Relaxed structures: In(101) on SrO-ended SrTiO3(001) (cubic perovskite structure)

The metal film is strained to fit the substrate, and the learned potential PET-MAD placed it. DFT then relaxed the substrate's upper half and the film's two nearest planes, with the rest of the film rigid.

The strained film alone (32 In atoms), relaxed in r2SCAN+rVV10:
32
Lattice="3.8971 7.7941 0 -7.7941 3.8971 0 0 0 31.9202" pbc="T T F"
In -1.163 5.701 16.761
In -0.12 8.186 18.13
In -1.841 2.823 18.208
In 3.165 7.529 18.181
In 1.345 5.143 18.261
In -5.482 3.038 18.371
In -3.616 5.553 18.366
In -6.555 6.094 18.438
In -0.892 6.178 20.486
In 1.468 8.645 20.923
In -1.899 9.011 20.932
In -0.05 3.328 21.037
In -3.383 3.774 20.992
In -6.799 4.221 21.017
In 2.506 5.756 20.99
In -4.298 6.803 21.027
In -0.597 1.443 23.549
In 1.839 3.879 23.549
In -1.571 4.366 23.549
In -4.981 4.853 23.549
In 0.864 6.801 23.549
In -2.546 7.289 23.549
In -0.11 9.724 23.549
In -3.52 10.211 23.549
In -2.248 2.517 26.249
In -5.658 3.004 26.249
In 0.188 4.952 26.249
In -3.222 5.439 26.249
In -6.632 5.926 26.249
In 2.624 7.388 26.249
In -0.786 7.875 26.249
In -4.196 8.362 26.249

The substrate's slab alone (45 O, 15 Sr and 15 Ti atoms), relaxed in r2SCAN+rVV10:
75
Lattice="3.8971 7.7941 0 -7.7941 3.8971 0 0 0 31.9202" pbc="T T F"
O -0.046 1.911 5.501
O -5.888 3.857 5.5
O -1.991 3.857 5.5
O 1.906 3.857 5.5
O -3.943 5.808 5.501
O -0.046 5.808 5.501
O -1.991 7.754 5.5
O 1.906 7.754 5.5
O -3.943 9.705 5.501
O -0.046 9.705 5.501
Ti -1.901 1.997 5.595
Ti -5.798 5.894 5.595
Ti -1.901 5.894 5.595
Ti 1.996 5.894 5.595
Ti -1.901 9.791 5.595
Sr -7.781 3.912 7.338
Sr -3.884 3.912 7.338
Sr 0.014 3.912 7.338
Sr -3.884 7.809 7.338
Sr 0.014 7.809 7.338
O -1.96 1.939 7.431
O -5.857 5.836 7.431
O -1.96 5.836 7.431
O 1.937 5.836 7.431
O -1.96 9.733 7.431
O -3.897 1.949 9.405
Ti -1.949 1.949 9.405
O 0 1.949 9.405
O -5.846 3.897 9.405
O -1.949 3.897 9.405
O 1.949 3.897 9.405
Ti -5.846 5.846 9.405
O -3.897 5.846 9.405
Ti -1.949 5.846 9.405
O 0 5.846 9.405
Ti 1.949 5.846 9.405
O -1.949 7.794 9.405
O 1.949 7.794 9.405
O -3.897 9.743 9.405
Ti -1.949 9.743 9.405
O -1.95 1.948 11.323
Sr -3.898 3.896 11.269
Sr -0.001 3.896 11.269
O -5.847 5.845 11.323
O -1.95 5.845 11.323
O 1.948 5.845 11.323
Sr -3.898 7.793 11.269
Sr -0.001 7.793 11.269
Sr 3.896 7.793 11.269
O -1.95 9.742 11.323
O -3.898 1.948 13.283
Ti -1.949 1.948 13.334
O -0.001 1.948 13.283
O -5.846 3.897 13.283
O -1.949 3.897 13.283
O 1.948 3.897 13.283
Ti -5.846 5.845 13.334
O -3.898 5.845 13.283
Ti -1.949 5.845 13.334
O -0.001 5.845 13.283
Ti 1.948 5.845 13.334
O -1.949 7.794 13.283
O 1.948 7.794 13.283
O -3.898 9.742 13.283
Ti -1.949 9.742 13.334
Sr -3.898 3.896 15.027
Sr -0.001 3.896 15.027
Sr -3.898 7.793 15.027
Sr -0.001 7.793 15.027
Sr 3.896 7.793 15.027
O -1.949 1.948 15.232
O -5.846 5.846 15.232
O -1.949 5.846 15.232
O 1.948 5.846 15.232
O -1.949 9.743 15.232

The strained film alone (32 In atoms), relaxed in r2SCAN+rVV10:
32
Lattice="3.8971 7.7941 0 -7.7941 3.8971 0 0 0 31.9202" pbc="T T F"
In 0.401 2.313 17.274
In -3.009 2.8 17.274
In -6.418 3.288 17.274
In -0.573 5.236 17.274
In -3.983 5.723 17.274
In 1.863 7.672 17.274
In -1.547 8.159 17.274
In -4.957 8.646 17.274
In -0.309 0.456 19.94
In -1.283 3.378 19.94
In -4.693 3.866 19.94
In 1.153 5.814 19.94
In -2.257 6.301 19.94
In -5.667 6.788 19.94
In 0.179 8.737 19.94
In -3.231 9.224 19.94
In -1.941 1.536 22.516
In 0.495 3.972 22.516
In -2.915 4.459 22.516
In -6.325 4.946 22.516
In 2.93 6.408 22.516
In -0.48 6.895 22.516
In -3.89 7.382 22.516
In -1.454 9.817 22.516
In -0.182 2.123 25.215
In -3.592 2.61 25.215
In 2.254 4.558 25.215
In -1.156 5.045 25.215
In -4.566 5.532 25.215
In 1.28 7.481 25.215
In -2.13 7.968 25.215
In -3.105 10.891 25.215
